Relaxed structures: amorphous SiO2/HfO2 with an oxide layer of 50% Ag and 50% C

Each slab has the added oxide between SiO2 below and HfO2 above. Learned potentials melted, quenched and relaxed it. DFT then relaxed only its middle, for up to 12 steps.

A slab (Ag4C4Hf24O106Si24), relaxed in r2SCAN:
162
Lattice="10.5 0 0 0 10.5 0 0 0 29" pbc="T T F"
O 8.869 8.301 5.023
O 10.175 5.834 5.144
O 0.759 0.532 5.281
O 0.396 3.266 5.326
O 6.502 7.397 5.271
O 6.655 10.052 5.273
O 6.299 2.237 5.41
O 8.28 4 5.425
O 0.887 8.255 5.585
Si 10.03 7.358 5.711
Si 7.415 8.677 5.668
Si 9.808 4.388 5.819
O 5.803 4.938 5.822
Si 6.811 3.659 6.016
Si 0.844 1.93 6.131
Si 6.358 0.833 6.255
Si 0.954 9.727 6.266
Si 6.037 6.415 6.466
O 2.39 1.992 6.694
O 2.43 9.941 6.934
O 4.859 0.7 6.971
O 4.779 7.23 7.108
O 7.738 0.859 7.153
O 10.222 1.77 7.331
O 9.678 7.114 7.274
O 7.6 8.695 7.31
O 10.159 9.803 7.288
Si 3.263 0.778 7.405
O 9.866 4.404 7.434
O 6.827 3.411 7.613
O 7.197 6.24 7.624
Si 9.21 0.554 7.8
Si 8.287 7.394 8.043
O 2.878 5.903 8.175
O 4.265 3.652 8.432
Si 3.914 7.117 8.451
Si 5.801 3.316 8.834
O 1.45 3.675 8.76
Si 10.346 4.036 8.922
Si 2.881 4.424 8.915
O 3.237 0.714 9.028
O 3.59 8.62 9.048
O 5.861 1.767 9.256
O 9.139 0.393 9.389
O 8.659 7.487 9.604
O 9.378 2.951 9.694
O 10.203 5.355 9.822
O 4.736 6.516 9.773
Si 3.679 9.965 9.984
O 6.312 4.176 10.111
Si 8.989 1.579 10.473
O 3.033 4.663 10.507
Si 9.601 6.608 10.63
O 5.123 10.346 10.722
Si 5.952 1.257 10.777
O 7.539 1.315 11.147
Si 3.962 5.87 11.06
O 0.403 7.373 11.22
O 2.637 9.889 11.216
O 10.137 1.512 11.643
Si 5.971 3.933 11.691
O 3.045 7.002 11.724
O 5.32 2.421 11.759
O 8.608 6.183 11.819
O 4.97 5.157 12.129
C 10.347 0.453 12.432
Si 1.538 7.115 12.373
O 7.275 4.056 12.608
O 9.573 10.059 12.624
Si 2.216 9.919 12.77
O 1.066 0.563 12.982
Si 8.181 5.323 13.123
O 1.629 8.505 13.223
O 1.276 5.852 13.279
O 3.413 10.335 13.768
Ag 6.271 8.168 13.852
O 9.401 4.753 13.961
O 5.632 10.193 13.985
C 4.588 0.366 14.12
O 7.219 6.284 14.055
O 1.837 3.251 14.341
O 4.569 1.526 14.619
Hf 0.712 4.794 14.883
Ag 4.954 5.736 15.114
O 3.203 7.155 15.353
O 8.444 0.278 15.571
Hf 3.187 2.793 15.662
O 1.007 6.872 15.712
C 2.122 7.552 15.791
Ag 7.795 5.786 16.06
O 2.004 8.722 16.39
O 4.942 3.849 16.454
O 2.196 4.423 16.516
O 9.841 4.468 16.528
C 8.049 0.283 16.648
O 2.441 1.336 16.664
Ag 9.904 7.825 16.968
O 7.611 0.241 17.738
Hf 2.286 10.168 17.757
O 0.416 0.208 18.165
O 7.474 5.331 18.212
O 4.039 5.916 18.21
O 4.152 0.098 18.27
Hf 5.488 4.369 18.288
O 0.597 5.94 18.33
Hf 9.564 4.437 18.428
Hf 2.288 4.696 18.452
O 8.947 2.6 19.037
O 3.718 3.344 18.966
O 0.827 3.382 19.003
O 6.11 2.616 19.082
O 9.214 7.911 19.138
O 2.303 8.3 19.285
O 5.898 7.987 19.394
Hf 0.329 1.495 19.603
Hf 4.242 1.462 19.617
Hf 7.503 6.849 19.688
Hf 4.107 7.195 19.726
Hf 7.538 1.349 19.759
Hf 0.584 7.243 19.772
O 2.269 0.774 20.036
O 5.742 5.559 20.197
O 9.276 5.586 20.226
O 2.304 5.844 20.245
O 5.853 0.359 20.274
O 9.238 0.355 20.267
O 0.53 1.617 21.824
O 4.034 1.612 21.823
O 7.538 1.616 21.827
O 0.534 6.868 21.836
O 4.036 6.863 21.832
O 7.541 6.865 21.831
O 0.537 4.34 22.032
O 4.033 4.336 22.021
O 7.539 4.339 22.026
O 0.538 9.587 22.024
O 4.039 9.585 22.018
O 7.542 9.588 22.021
Hf 2.288 0.202 22.303
Hf 5.79 0.203 22.307
Hf 9.289 0.207 22.31
Hf 2.287 5.454 22.319
Hf 5.786 5.453 22.313
Hf 9.288 5.457 22.32
Hf 0.535 2.865 23.414
Hf 4.034 2.865 23.409
Hf 7.536 2.867 23.413
Hf 0.538 8.121 23.419
Hf 4.04 8.119 23.413
Hf 7.541 8.119 23.414
O 2.284 1.572 23.774
O 5.785 1.572 23.78
O 9.286 1.574 23.784
O 2.288 4.013 23.846
O 5.783 4.014 23.836
O 9.285 4.016 23.846
O 2.288 6.826 23.79
O 5.791 6.823 23.784
O 9.287 6.827 23.794
O 2.291 9.268 23.837
O 5.789 9.265 23.835
O 9.289 9.27 23.841

A slab (Ag4C4Hf24O106Si24), relaxed in r2SCAN:
162
Lattice="10.5 0 0 0 10.5 0 0 0 29" pbc="T T F"
O 4.819 0.511 5.083
O 2.461 5.691 5.247
O 5.513 8.206 5.235
O 10.147 10.12 5.323
O 2.208 0.648 5.411
O 3.628 3.132 5.437
O 5.112 5.533 5.424
O 7.657 6.452 5.388
O 1.726 8.403 5.35
O 7.354 10.024 5.351
O 10.402 6.494 5.617
Si 5.764 9.775 5.679
Si 3.611 1.467 5.76
Si 3.704 4.766 5.85
Si 6.106 6.777 5.827
Si 1.202 9.896 5.83
Si 1.471 6.856 5.885
Si 8.765 9.824 6.168
Si 8.962 6.721 6.359
O 8.879 8.307 6.764
O 5.441 9.821 7.286
O 8.666 0.412 7.358
O 3.866 1.414 7.36
O 6.324 6.992 7.433
O 1.096 9.805 7.434
O 8.414 3.063 7.505
O 3.632 4.993 7.47
O 1.766 6.825 7.494
O 8.94 5.704 7.639
Si 5.03 0.634 8.177
O 6.371 1.542 8.227
Si 7.987 1.631 8.154
Si 3.048 6.274 8.315
Si 8.961 4.293 8.435
O 4.09 7.516 8.513
O 0.04 3.918 8.796
Si 5.62 7.064 8.883
Si 0.846 10.075 8.947
O 0.479 1.103 9.316
O 10.037 9.184 9.325
O 4.591 0.169 9.643
O 5.686 5.551 9.557
O 8.431 1.44 9.715
O 8.093 4.432 9.759
O 2.398 6.069 9.785
O 2.157 9.659 9.773
O 6.285 8.024 10.014
Si 0.563 3.807 10.376
Si 9.845 1.295 10.478
O 2.079 3.274 10.457
Si 6.803 4.926 10.571
Si 3.393 10.23 10.641
Si 9.881 8.931 10.914
Si 1.474 6.493 11.056
O 0.495 7.791 11.143
O 10.156 2.706 11.196
O 0.467 5.218 11.191
Si 7.039 7.708 11.435
O 8.449 8.452 11.404
O 2.973 1.031 11.48
O 4.322 3.358 11.476
O 6.484 3.638 11.503
O 10.003 10.497 11.494
O 7.253 6.113 11.558
O 3.783 9.037 11.649
Si 2.848 2.629 11.744
C 5.446 3.028 12.084
O 2.494 6.8 12.277
O 6.303 8.145 12.802
Si 2.941 8.281 12.842
O 5.571 2.276 13.006
O 2.201 2.888 13.157
O 1.753 9.137 13.44
Ag 1.044 0.836 13.529
O 9.842 7.025 13.616
C 0.09 6.207 13.993
O 4.001 7.974 14.046
Si 5.551 7.631 14.148
O 0.814 5.382 14.347
O 5.601 5.944 14.273
O 7.787 5.971 14.688
C 6.643 5.434 14.908
O 8.866 9.721 15.059
Ag 2.461 2.649 15.247
O 6.283 8.175 15.466
Ag 2.086 9.431 15.543
O 10.344 0.868 15.577
Hf 8.47 7.712 15.6
O 6.488 4.472 15.683
C 9.559 10.413 15.876
O 10.297 7.601 16.16
Ag 1.016 4.439 16.997
O 9.542 10.134 17.152
O 2.139 2.26 17.31
O 7.759 7.014 17.293
O 4.694 2.646 17.405
O 4.544 9.759 17.412
O 2.363 6.378 17.479
O 7.185 2.48 17.579
O 5.19 6.128 17.619
O 1.648 9.622 17.639
O 7.063 9.791 17.598
Hf 5.942 4.201 17.738
Hf 5.833 8.091 17.743
Hf 5.762 0.916 17.941
Hf 0.594 1.067 17.888
O 10.038 2.815 17.877
Hf 0.779 7.517 17.928
O 10.215 5.823 18.391
Hf 3.227 2.734 19.018
Hf 3.197 9.67 19.039
Hf 8.517 2.57 19.052
Hf 3.502 6.091 19.074
Hf 8.543 6.42 19.1
O 9.688 8.185 19.137
Hf 8.437 9.74 19.091
O 7.493 4.532 19.239
O 4.426 7.994 19.213
O 4.631 4.314 19.283
O 9.659 0.835 19.365
O 4.383 0.935 19.355
O 1.865 1.002 19.518
O 2.113 4.421 19.524
O 7.098 8.012 19.533
O 7.105 0.947 19.569
O 1.956 7.935 19.59
O 3.092 2.714 21.185
O 8.345 2.714 21.203
O 3.087 6.212 21.184
O 8.34 6.217 21.202
O 3.093 9.727 21.186
O 8.348 9.724 21.203
O 0.562 2.714 21.389
O 5.819 2.716 21.395
O 0.56 6.213 21.386
O 5.814 6.218 21.389
O 0.565 9.716 21.391
O 5.82 9.719 21.394
Hf 1.68 0.966 21.671
Hf 6.934 0.967 21.688
Hf 1.676 4.464 21.669
Hf 6.93 4.466 21.685
Hf 1.674 7.965 21.667
Hf 6.929 7.967 21.686
Hf 4.339 2.715 22.776
Hf 9.597 2.711 22.786
Hf 4.338 6.215 22.773
Hf 9.594 6.212 22.785
Hf 4.342 9.719 22.774
Hf 9.599 9.714 22.786
O 3.048 0.971 23.146
O 3.045 4.467 23.142
O 3.046 7.968 23.136
O 0.246 0.963 23.206
O 5.489 0.966 23.208
O 8.303 0.966 23.164
O 0.241 4.463 23.203
O 5.485 4.469 23.203
O 8.299 4.465 23.159
O 0.242 7.96 23.201
O 5.484 7.966 23.204
O 8.299 7.966 23.159

A slab (Ag4C4Hf24O106Si24), relaxed in r2SCAN:
162
Lattice="10.5 0 0 0 10.5 0 0 0 29" pbc="T T F"
O 3.032 5.545 5.032
O 3.666 2.724 5.109
O 1.016 7.548 5.067
O 8.821 7.913 5.333
O 10.329 9.98 5.258
O 4.324 0.111 5.494
O 6.169 8.656 5.457
O 1.853 0.997 5.64
O 6.963 6.157 5.697
Si 2.386 6.914 5.714
O 3.54 8.05 5.695
Si 10.304 8.427 5.736
O 9.912 2.078 5.754
Si 3.625 4.202 5.799
Si 3.38 1.358 5.961
Si 7.364 7.682 6.001
Si 4.714 9.126 6.038
Si 0.332 0.782 6.076
O 7.902 3.769 6.186
O 5.187 4.408 6.166
O 10.488 4.592 6.478
Si 6.7 4.818 6.543
Si 9.413 3.357 6.621
O 2.556 3.998 7.022
O 1.871 6.428 7.198
Si 1.29 4.928 7.434
O 10.494 8.426 7.366
O 3.558 1.579 7.568
O 7.48 7.823 7.6
O 4.841 9.188 7.64
O 0.295 0.471 7.679
O 9.469 2.91 8.182
O 6.757 5.049 8.155
O 6.288 2.036 8.313
Si 10.331 9.633 8.455
Si 4.656 1.967 8.672
O 4.723 3.605 8.782
O 8.779 9.906 8.752
Si 6.378 3.623 8.92
Si 7.761 8.683 8.943
O 0.864 4.574 8.957
Si 5.03 8.761 9.176
Si 10.149 3.596 9.546
O 6.451 9.465 9.518
O 5.353 7.249 9.739
O 0.627 9.162 9.757
O 8.458 7.597 9.913
O 3.714 9.161 10.009
O 4.236 1.351 10.089
Ag 3.716 4.899 10.281
O 6.931 3.603 10.374
O 9.128 4.475 10.383
O 0.336 2.501 10.531
Si 7.764 4.738 11.375
Si 5.79 7.143 11.363
Si 0.599 9.187 11.374
O 6.201 5.606 11.49
Si 8.523 7.545 11.544
Si 3.503 8.938 11.617
Si 3.972 1.41 11.707
O 0.664 0.214 11.794
Si 0.874 1.811 11.91
O 2.509 2.113 11.945
O 7.011 8.084 11.92
O 1.973 8.489 11.895
O 2.216 5.378 11.953
O 9.785 8.468 11.996
O 8.611 6.049 12.068
O 4.442 7.697 12.118
O 5.276 2.156 12.332
O 3.908 10.37 12.259
O 7.624 3.787 12.705
C 2.209 5.684 13.085
O 10.485 2.134 13.223
Si 6.512 2.799 13.254
O 7.343 1.539 13.921
O 2.195 5.964 14.205
Hf 9.371 1.22 14.634
O 3.434 1.411 14.608
O 5.657 3.276 14.557
O 8.383 9.745 15.024
O 6.137 9.853 15.031
O 0.412 0.039 15.349
Hf 5.558 1.262 15.279
C 7.25 9.226 15.282
C 3.084 1.887 15.728
Ag 5.418 5.037 15.827
O 7.132 8.064 15.831
O 1.133 8.49 15.846
O 2.127 2.647 16.023
O 9.506 2.447 16.059
C 0.908 9.691 16.177
O 3.926 1.604 16.721
O 6.623 1.732 16.731
Ag 9.595 7.898 17.177
Ag 2.635 7.685 17.338
O 5.032 6.487 17.398
O 1.211 10.081 17.387
O 4.78 9.387 17.746
O 1.134 4.383 17.826
Hf 6.273 8.141 17.848
Hf 9.904 3.14 17.897
O 8.146 4.349 17.868
O 7.957 9.323 17.89
O 4.69 3.79 18.066
Hf 2.718 2.925 18.19
Hf 6.658 2.863 18.359
O 0.838 1.946 18.662
O 8.537 1.875 18.742
O 9.954 6.636 19.054
Hf 4.732 5.499 19.216
O 2.936 6.527 19.198
O 3.127 1.316 19.275
O 6.615 6.696 19.292
Hf 8.03 0.045 19.41
Hf 1.269 0.103 19.385
O 6.155 1.279 19.424
Hf 1.185 5.582 19.439
Hf 4.591 10.436 19.425
Hf 8.289 5.564 19.483
O 9.937 9.815 19.844
O 2.818 4.103 19.872
O 6.46 4.219 19.927
O 9.906 4.181 19.893
O 6.346 9.281 19.894
O 2.833 9.386 19.912
O 1.144 0.093 21.541
O 4.651 0.095 21.536
O 8.154 0.089 21.545
O 1.14 5.34 21.541
O 4.649 5.34 21.537
O 8.146 5.339 21.541
O 1.144 2.816 21.73
O 4.647 2.818 21.73
O 8.145 2.812 21.73
O 1.149 8.068 21.732
O 4.652 8.07 21.721
O 8.154 8.065 21.732
Hf 2.895 3.936 22.023
Hf 6.398 3.936 22.024
Hf 9.894 3.935 22.023
Hf 2.901 9.187 22.019
Hf 6.405 9.188 22.019
Hf 9.901 9.188 22.03
Hf 1.147 1.351 23.122
Hf 4.649 1.353 23.119
Hf 8.147 1.351 23.125
Hf 1.145 6.602 23.121
Hf 4.648 6.605 23.114
Hf 8.147 6.6 23.123
O 2.903 0.063 23.486
O 6.399 0.064 23.488
O 9.902 0.062 23.502
O 2.896 2.504 23.55
O 2.896 5.315 23.487
O 6.399 5.314 23.493
O 9.896 5.311 23.493
O 2.902 7.754 23.544
O 6.396 7.755 23.544
O 6.396 2.505 23.554
O 9.895 2.503 23.55
O 9.898 7.753 23.557

A slab (Ag4C4Hf24O106Si24), relaxed in r2SCAN:
162
Lattice="10.5 0 0 0 10.5 0 0 0 30" pbc="T T F"
O 9.397 2.346 5.488
O 0.727 4.237 5.522
O 8.346 4.826 5.495
Si 9.644 3.925 5.89
O 1.41 1.772 5.958
O 10.32 10.194 5.979
O 6.551 6.678 6.102
O 3.377 3.662 6.166
Si 10.37 1.303 6.274
Si 1.814 3.294 6.368
O 2.364 9.515 6.483
Si 7.235 5.285 6.612
O 4.699 8.564 6.707
O 6.019 4.172 6.757
Si 0.819 9.331 6.934
O 4.219 6.012 7.027
Si 4.443 4.417 7.149
Si 5.361 7.169 7.094
O 0.429 7.787 7.262
O 9.6 4.135 7.477
Si 3.451 9.07 7.611
O 9.992 1.498 7.856
O 1.483 3.366 7.966
O 7.773 5.666 8.121
O 2.749 7.837 8.449
O 0.869 9.965 8.434
Si 0.24 4.218 8.596
Si 1.226 7.245 8.611
O 5.928 7.349 8.622
O 4.053 10.207 8.614
O 4.112 3.984 8.674
O 0.948 5.666 8.707
Si 10.428 0.563 9.109
Si 7.144 6.549 9.337
O 9.073 10.395 9.665
O 6.426 0.233 9.853
O 9.907 3.712 9.883
O 0.653 7.775 10.01
Si 4.849 10.361 10.026
O 8.193 7.572 10.06
Si 3.598 4.174 10.188
O 0.804 1.223 10.273
O 6.601 5.586 10.523
Si 7.854 0.319 10.635
O 2.201 3.406 10.557
O 3.369 5.732 10.644
O 4.224 1.042 10.945
O 4.57 9.002 10.88
O 8.234 1.851 11.12
O 4.748 3.606 11.164
Si 9.223 3.174 11.271
Si 1.355 2.279 11.372
Si 0.871 7.853 11.593
Si 8.359 8.075 11.618
O 7.778 9.606 11.753
O 8.445 4.398 11.948
O 2.007 8.987 11.888
Si 7.186 5.407 12.042
O 0.041 2.824 12.144
Si 3.023 6.078 12.212
O 9.894 8.181 12.158
Si 3.615 8.878 12.197
O 1.446 6.473 12.252
Si 3.821 1.164 12.523
O 2.273 1.613 12.512
O 7.618 6.917 12.508
Si 4.765 3.861 12.771
O 3.86 7.375 12.752
O 6.115 4.71 13.043
O 3.433 4.765 13.074
O 3.983 10.165 13.143
O 4.667 2.317 13.348
O 9.6 0.408 13.795
C 9.285 9.971 14.405
O 8.806 3.678 14.972
O 8.961 9.021 15.002
C 8.039 2.856 15.271
O 7.292 1.978 15.512
O 1.993 2.071 15.6
O 4.635 4.725 15.575
Ag 4.777 1.288 15.851
Ag 2.511 5.169 15.915
C 1.307 1.231 16.003
O 0.522 0.408 16.305
Ag 10.242 7.458 16.368
O 0.534 5.49 16.524
Ag 2.728 8.045 16.471
C 5.344 4.424 16.586
O 6.603 4.656 16.635
O 3.587 10.115 16.551
O 4.781 3.861 17.626
O 5.535 1.193 18.34
O 9.014 4.041 18.306
O 8.932 6.558 18.315
O 8.983 9.243 18.33
O 8.943 1.23 18.445
O 1.997 4.027 18.425
O 2.123 6.569 18.434
O 1.784 9.219 18.376
O 5.622 9.166 18.369
O 1.948 1.217 18.462
O 5.442 6.281 18.503
Hf 3.712 10.357 18.51
Hf 0.247 5.172 18.55
Hf 7.364 5.28 18.571
Hf 3.635 5.236 18.844
Hf 0.189 10.445 18.817
Hf 7.242 10.371 18.818
O 7.025 3.697 19.787
Hf 5.42 2.425 19.939
Hf 1.973 2.589 19.907
Hf 8.951 2.643 19.854
Hf 5.494 7.805 19.899
Hf 8.991 7.835 19.927
Hf 1.934 7.884 19.958
O 3.724 8.913 19.993
O 0.205 3.688 20.087
O 3.834 3.706 20.127
O 3.752 1.159 20.339
O 0.22 6.449 20.279
O 7.285 6.424 20.334
O 0.169 9.016 20.271
O 7.264 8.968 20.254
O 0.2 1.212 20.393
O 7.185 1.189 20.394
O 3.71 6.456 20.454
O 1.972 2.339 22.042
O 5.472 2.341 22.043
O 8.966 2.343 22.044
O 1.971 7.591 22.054
O 5.472 7.593 22.056
O 8.964 7.595 22.057
O 1.974 5.066 22.246
O 5.475 5.066 22.248
O 8.974 5.068 22.25
O 1.973 10.312 22.24
O 5.474 10.313 22.243
O 8.973 10.315 22.243
Hf 0.223 0.929 22.525
Hf 3.725 0.928 22.526
Hf 7.223 0.931 22.528
Hf 0.223 6.181 22.54
Hf 3.725 6.18 22.539
Hf 7.223 6.184 22.543
Hf 1.974 3.591 23.628
Hf 5.474 3.59 23.631
Hf 8.973 3.592 23.631
Hf 1.973 8.846 23.635
Hf 5.473 8.846 23.637
Hf 8.972 8.848 23.638
O 0.222 2.298 23.996
O 3.723 2.297 23.997
O 7.222 2.298 24.003
O 0.22 7.552 24.01
O 3.722 7.551 24.011
O 7.22 7.552 24.018
O 0.227 4.738 24.062
O 3.724 4.737 24.061
O 7.225 4.739 24.063
O 0.224 9.993 24.056
O 3.722 9.993 24.057
O 7.223 9.995 24.059

A slab (Ag4C4Hf24O106Si24), relaxed in r2SCAN:
162
Lattice="10.5 0 0 0 10.5 0 0 0 30" pbc="T T F"
O 9.19 0.723 5.512
O 6.332 1.3 5.492
O 3.861 0.31 5.655
O 1.359 10.039 5.738
O 3.289 8.157 5.919
O 3.444 5.372 6.071
Si 7.74 1.018 6.266
Si 4.929 1.329 6.345
Si 2.856 9.693 6.301
Si 10.483 0.13 6.383
O 4.402 2.863 6.426
Si 3.821 6.833 6.698
O 5.456 6.79 6.715
Si 3.469 4.04 7.021
O 7.414 4.981 6.985
O 7.447 10.14 7.048
O 1.947 3.514 7.071
O 8.003 7.577 7.081
O 9.841 3.925 7.219
O 0.426 1.409 7.254
O 7.867 2.301 7.253
O 9.927 9.384 7.257
Si 6.879 6.454 7.409
Si 0.567 2.962 7.645
Si 8.284 3.799 7.68
Si 8.409 9.022 7.686
O 5.157 0.792 7.879
O 3.045 9.826 7.931
O 3.082 6.84 8.176
O 3.98 4.497 8.526
O 5.314 8.679 8.699
Si 4.472 10.071 8.705
O 6.716 6.516 9.029
O 0.556 2.949 9.263
O 8.104 3.951 9.272
Si 3.414 5.81 9.333
O 8.279 9.181 9.278
Si 5.734 7.536 9.811
O 2.002 5.409 9.996
O 4.443 6.659 10.294
O 4.421 10.497 10.259
O 2.448 1.531 10.429
Si 0.994 2.153 10.619
Si 7.656 4.171 10.819
Si 8.189 8.697 10.789
O 6.093 4.599 11.034
O 9.433 7.661 10.98
O 6.668 8.108 11.03
O 0.07 0.931 11.195
Si 3.785 1.117 11.274
O 4.692 2.497 11.281
Si 1.791 4.835 11.49
O 8.624 5.314 11.467
O 1.07 3.394 11.69
O 7.89 2.844 11.756
O 8.426 9.962 11.763
Si 4.863 3.961 11.942
O 3.355 4.701 11.967
Si 9.675 6.416 11.989
O 0.718 5.896 12.144
Si 9.749 0.177 12.384
O 3.624 0.617 12.768
Si 8.376 2.658 13.312
O 3.691 7.906 13.286
O 10.466 9.488 13.289
O 9.319 1.339 13.408
O 5.332 4.105 13.474
O 9.268 7.042 13.456
Ag 5.32 1.33 13.812
C 4.711 7.634 13.76
O 9.069 3.982 13.865
Ag 7.209 5.344 13.945
O 5.734 7.348 14.254
Si 9.778 8.372 14.28
O 7.166 2.34 14.4
Ag 0.413 4.413 14.733
Ag 3.751 4.597 14.732
O 8.432 9.052 14.905
C 2.371 0.735 15.548
O 2.222 1.884 15.477
O 0.202 7.835 15.498
O 2.077 5.363 15.645
O 2.512 10.091 15.677
Si 7.812 9.836 16.155
O 8.341 0.832 16.374
Hf 7.545 2.649 16.373
O 6.208 9.67 16.353
O 9.003 3.951 16.68
Hf 1.157 6.591 16.731
O 5.625 1.672 17.123
O 5.777 3.855 17.09
C 5.23 2.801 17.547
O 2.922 7.503 17.559
O 8.198 9.033 17.567
C 3.981 6.768 17.914
O 5.099 7.347 17.963
O 0.588 5.345 18.201
O 3.801 5.561 18.197
Hf 5.957 9.231 18.277
O 7.908 2.651 18.512
O 4.316 2.828 18.511
Hf 9.708 3.81 18.521
O 0.548 7.826 18.507
O 0.648 2.498 18.594
O 4.086 9.951 18.688
O 0.554 10.255 18.672
Hf 2.236 9.185 19.01
Hf 9.436 9.061 19.091
O 7.051 8.089 19.647
O 6.205 0.267 19.653
O 9.197 5.347 19.855
Hf 3.995 4.468 20.039
O 9.124 0.217 20.141
Hf 4.215 1.208 20.064
Hf 0.522 1.286 20.069
Hf 7.6 1.646 20.148
Hf 0.702 6.419 20.079
O 2.381 0.296 20.306
O 5.819 5.369 20.272
Hf 7.503 6.293 20.285
O 2.327 5.362 20.435
O 2.155 8.013 20.548
O 9.46 2.706 20.621
O 2.892 2.773 20.581
O 9.52 7.796 20.645
O 5.798 2.62 20.669
O 0.686 1.47 22.249
O 7.685 1.47 22.25
O 4.182 1.471 22.251
O 0.686 6.721 22.253
O 4.183 6.72 22.254
O 7.682 6.722 22.254
O 0.683 3.992 22.442
O 4.184 3.993 22.446
O 7.684 3.993 22.445
O 0.683 9.242 22.444
O 4.187 9.245 22.443
O 7.683 9.242 22.447
Hf 2.433 2.875 22.735
Hf 5.933 2.875 22.735
Hf 9.434 2.874 22.734
Hf 2.435 8.125 22.737
Hf 5.932 8.123 22.74
Hf 9.434 8.124 22.738
Hf 0.684 0.209 23.831
Hf 4.185 0.209 23.832
Hf 7.684 0.208 23.833
Hf 0.684 5.458 23.832
Hf 4.183 5.459 23.835
Hf 7.684 5.458 23.833
O 2.433 1.498 24.207
O 5.935 1.493 24.202
O 9.434 1.494 24.203
O 2.434 6.749 24.21
O 5.931 6.744 24.209
O 9.434 6.745 24.207
O 2.431 4.307 24.261
O 5.935 4.303 24.264
O 9.434 4.305 24.262
O 2.435 9.559 24.26
O 5.933 9.553 24.269
O 9.435 9.555 24.265

A slab (Ag4C4Hf24O106Si24), relaxed in r2SCAN:
162
Lattice="10.5 0 0 0 10.5 0 0 0 29" pbc="T T F"
O 3.067 4.83 5.014
O 5.625 4.54 5.133
O 4.667 7.1 5.082
O 2.52 8.545 5.209
O 5.421 1.825 5.394
O 1.335 2.779 5.423
Si 4.436 5.567 5.528
O 0.04 7.7 5.543
O 4.965 9.688 5.526
O 0.708 10.421 5.466
O 9.241 5.176 5.654
Si 4.02 8.399 5.818
O 3.071 0.876 5.915
O 7.597 3.036 5.893
Si 1.106 8.886 5.926
Si 1.522 1.25 6.029
Si 5.995 3.208 5.998
Si 2.011 4.146 6.056
Si 4.64 0.647 6.16
Si 10.241 6.297 6.321
O 1.077 5.396 6.51
Si 8.636 4.002 6.623
O 4.352 5.691 7.148
O 9.753 3.099 7.364
O 2.792 3.655 7.409
O 3.855 8.33 7.448
O 5.402 3.393 7.523
O 1.115 1.322 7.574
O 1.316 8.785 7.553
O 5.012 0.699 7.744
O 9.558 6.74 7.741
O 7.817 4.798 7.78
Si 4.153 4.334 8.007
Si 10.461 2.067 8.382
Si 2.661 8.774 8.47
Si 8.626 5.834 8.709
O 9.464 0.923 8.973
O 2.964 10.257 9.031
Si 4.344 0.574 9.204
O 4.016 4.745 9.545
O 0.666 2.808 9.629
O 7.55 6.604 9.623
O 9.626 5.018 9.682
O 2.588 7.878 9.816
O 3.924 1.973 9.93
O 5.331 10.323 10.255
Si 9.517 0.227 10.432
O 0.02 9.434 10.534
O 8.069 10.132 10.804
Si 4.229 5.085 11.114
Si 0.551 2.613 11.226
Si 7.135 6.299 11.173
Si 9.765 5.294 11.267
O 5.742 5.557 11.324
O 10.333 6.796 11.416
Si 2.894 7.835 11.428
O 9.97 1.413 11.482
Si 3.561 2.195 11.511
O 3.25 6.261 11.65
O 1.971 2.136 11.811
O 7.069 7.745 11.832
Si 0.033 8.365 11.78
O 4.031 3.691 11.928
O 0.1 4.044 11.875
O 8.254 5.341 11.866
O 4.097 8.802 11.939
Si 5.039 10.129 11.855
Si 7.729 9.181 12.08
O 7.012 2.564 12.15
O 4.258 0.982 12.349
O 1.584 8.337 12.288
O 9.242 8.863 12.707
O 6.427 9.961 12.717
C 7.734 2.87 12.997
O 8.505 3.18 13.821
O 0.611 10.16 14.541
O 3.323 5.559 14.621
Ag 4.593 3.819 14.816
O 1.322 4.65 14.999
C 1.665 9.952 14.98
O 6.961 5.22 15.105
O 6.235 2.484 15.203
C 2.241 5.546 15.215
O 7.919 7.231 15.179
O 2.71 9.713 15.422
C 6.98 6.447 15.484
O 1.942 2.05 16.129
O 1.956 6.467 16.123
O 9.285 2.122 16.22
Hf 7.602 3.429 16.205
O 5.984 6.855 16.235
Hf 0.422 3.332 16.268
Ag 8.945 8.792 16.317
O 9.279 4.713 16.402
Ag 5.281 1.077 16.451
O 10.299 10.029 17.61
O 3.92 3.077 17.732
Hf 2.616 1.669 17.948
O 7.418 2.165 17.95
O 0.762 4.712 17.884
O 7.159 4.745 17.884
O 4.025 0.182 17.991
Hf 9.184 5.941 18.023
Hf 2.034 6.362 18.146
Hf 9.222 1.268 18.198
O 0.514 2.196 18.159
O 3.96 5.76 18.152
Hf 5.888 6.519 18.233
O 7.8 7.29 18.252
O 0.104 7.331 18.548
O 2.364 8.238 18.816
O 5.356 8.259 19.111
Hf 0.435 9.238 19.311
Ag 7.457 9.272 19.253
Hf 3.789 9.39 19.412
Hf 4.029 4.03 19.464
Hf 7.252 3.549 19.576
Hf 0.518 3.675 19.644
O 2.36 2.784 19.74
O 2.017 0.047 19.832
O 9.169 2.646 19.754
O 5.541 2.717 19.919
O 9.258 5.177 19.852
O 9.299 10.453 19.895
O 2.106 5.349 19.969
O 5.786 5.322 19.965
O 0.436 4.175 21.6
O 3.933 4.173 21.602
O 7.433 4.174 21.6
O 0.435 9.425 21.598
O 3.933 9.423 21.599
O 7.435 9.424 21.597
O 0.436 1.452 21.793
O 3.935 1.451 21.794
O 7.434 1.451 21.793
O 0.435 6.701 21.794
O 3.935 6.7 21.797
O 7.436 6.7 21.793
Hf 2.184 0.338 22.083
Hf 5.684 0.338 22.082
Hf 9.185 0.339 22.082
Hf 2.184 5.587 22.085
Hf 5.685 5.587 22.085
Hf 9.185 5.588 22.084
Hf 0.436 2.923 23.183
Hf 3.935 2.923 23.184
Hf 7.435 2.923 23.183
Hf 0.435 8.175 23.183
Hf 3.936 8.173 23.184
Hf 7.436 8.174 23.181
O 2.186 1.776 23.608
O 5.685 1.778 23.608
O 9.184 1.776 23.607
O 2.182 4.218 23.56
O 5.684 4.219 23.559
O 9.185 4.217 23.556
O 2.185 7.027 23.609
O 5.686 7.029 23.607
O 9.185 7.027 23.608
O 2.183 9.468 23.557
O 5.686 9.469 23.556
O 9.183 9.467 23.554
